Relaxed structures from a DFT study of the aqueous cleavage of the Al-O bond of Al(OH)F(H2O)-OAl(OH)2(H2O) (a cluster model of Al2O3) by H2O2 (keeping its O-O bond); 3 further explicit waters

They can include metastable forms and fragments. Learned potentials proposed many of the starting structures.

The reactants' complex (2 Al, 1 F, 15 H and 11 O atoms, singlet), relaxed in B3LYP-D4 in a continuum of water:
29
pbc="F F F"
O 1.095 2.996 0.655
Al 1.025 1.373 0.061
O 2.491 0.442 -0.147
O 0.145 1.353 -1.532
O 0.051 0.386 1.208
Al -1.558 -0.424 1.077
O -2.782 0.687 0.509
O -1.27 -1.752 -0.046
F -1.925 -1.001 2.639
O 2.024 -2.058 -0.892
O 1.288 -2.637 0.203
O -0.16 -1.052 -2.424
O -2.233 2.33 -1.507
O 1.661 -1.189 2.544
H 1.562 3.667 0.139
H 3.237 0.832 -0.623
H 0.037 0.432 -1.963
H -0.768 1.81 -1.571
H -3.322 1.137 1.174
H 1.657 -1.83 1.795
H -1.932 -2.454 -0.114
H 2.243 -1.128 -0.57
H 0.344 -2.341 0.053
H -0.724 -1.331 -1.659
H 0.701 -1.455 -2.187
H -2.269 3.247 -1.194
H -2.517 1.767 -0.73
H 1.243 -1.657 3.283
H 0.655 -0.149 1.818

The products' complex (2 Al, 1 F, 15 H and 11 O atoms, singlet), relaxed in B3LYP-D4 in a continuum of water:
29
pbc="F F F"
O 0.023 -1.257 3.297
Al 0.058 -1.002 1.582
O -0.14 -2.416 0.54
O 1.421 -0.099 0.919
O -1.463 -0.014 1.254
Al -0.186 0.504 -2.21
O 1.321 -0.281 -1.588
O -0.009 2.177 -1.767
F -0.266 0.162 -3.868
O -1.615 -0.155 -1.351
O -1.641 -1.592 -1.611
O 0.953 2.65 0.705
O -1.306 2.408 2.163
O 1.546 -2.879 -1.536
H 0.803 -1.625 3.733
H -0.546 -3.202 0.932
H 1.393 0.875 1.033
H 1.432 -0.186 -0.547
H 1.445 -1.271 -1.747
H 0.641 2.549 -0.236
H -0.703 2.807 -2.003
H -1.646 0.026 0.261
H -1.132 -1.959 -0.837
H 1.574 3.394 0.711
H 0.944 -2.853 -0.747
H -1.484 0.937 1.613
H -1.992 3.016 1.848
H 1.057 -3.368 -2.215
H -0.481 2.655 1.669

An intermediate (2 Al, 1 F, 15 H and 11 O atoms, singlet), relaxed in B3LYP-D4 in a continuum of water:
29
pbc="F F F"
O 0.25 1.112 -2.339
Al -1.107 1.857 -1.483
O -2.31 2.635 -2.482
O -0.558 2.981 -0.241
O -1.811 0.402 -0.669
Al -0.868 -0.915 0.321
O 0.159 -2.298 1.311
O -1.814 -0.496 1.997
F -2.06 -2.141 -0.067
O 0.407 0.361 0.852
O -0.067 1.367 1.789
O 2.491 -2.248 0.014
O 3.036 0.195 0.969
O 0.273 -1.24 -1.22
H 1.057 1.623 -2.486
H -2.611 2.175 -3.277
H -1.08 3.781 -0.089
H -0.275 -3.166 1.32
H 1.084 -2.448 0.973
H -2.778 -0.39 1.952
H -1.428 0.384 2.251
H -2.71 0.146 -0.917
H -0.294 2.109 1.152
H 0.412 -0.381 -1.734
H 3.2 -2.892 -0.126
H 2.039 0.309 0.974
H 3.301 0.216 1.901
H 1.158 -1.623 -1.019
H 2.902 -1.417 0.376

An intermediate (2 Al, 1 F, 15 H and 11 O atoms, singlet), relaxed in B3LYP-D4 in a continuum of water:
29
pbc="F F F"
O 1.7 -1.017 1.311
Al 2.061 0.332 0.22
O 1.464 1.85 0.908
O 3.678 0.499 -0.386
O 0.827 -0.059 -1.039
Al -1.086 -0.03 -0.915
O -0.893 -0.517 0.952
O -1.059 -1.906 -1.419
F -2.827 -0.005 -0.684
O -0.89 1.937 -0.154
O -0.807 2.885 -1.243
O -1.933 1.151 2.744
O 0.886 -3.17 -0.176
O -1.106 0.722 -2.581
H 2.119 -1.078 2.18
H 2.011 2.645 0.858
H 4.162 -0.295 -0.652
H 0.005 -0.788 1.284
H -1.304 0.081 1.638
H -1.896 -2.384 -1.307
H -0.344 -2.452 -0.957
H 1.095 0.073 -1.961
H 0.025 2.019 0.298
H -0.897 2.23 -2.01
H -1.999 1.996 2.27
H 1.239 -2.475 0.434
H 0.585 -3.891 0.398
H -1.972 0.706 -3.011
H -2.845 0.94 3

A reactant or product on its own (1 Al, 1 F, 4 H and 4 O atoms, singlet), relaxed in B3LYP-D4 in a continuum of water:
10
pbc="F F F"
O 0.791 1.389 1.295
O 0.413 1.606 -0.102
Al -0.44 0.123 -0.565
O -1.759 -0.46 0.376
O 0.89 -1.185 -0.485
F -0.878 0.298 -2.19
H 0.187 1.99 1.767
H -1.644 -0.574 1.329
H 0.675 -2.134 -0.529
H 1.763 -1.054 -0.897
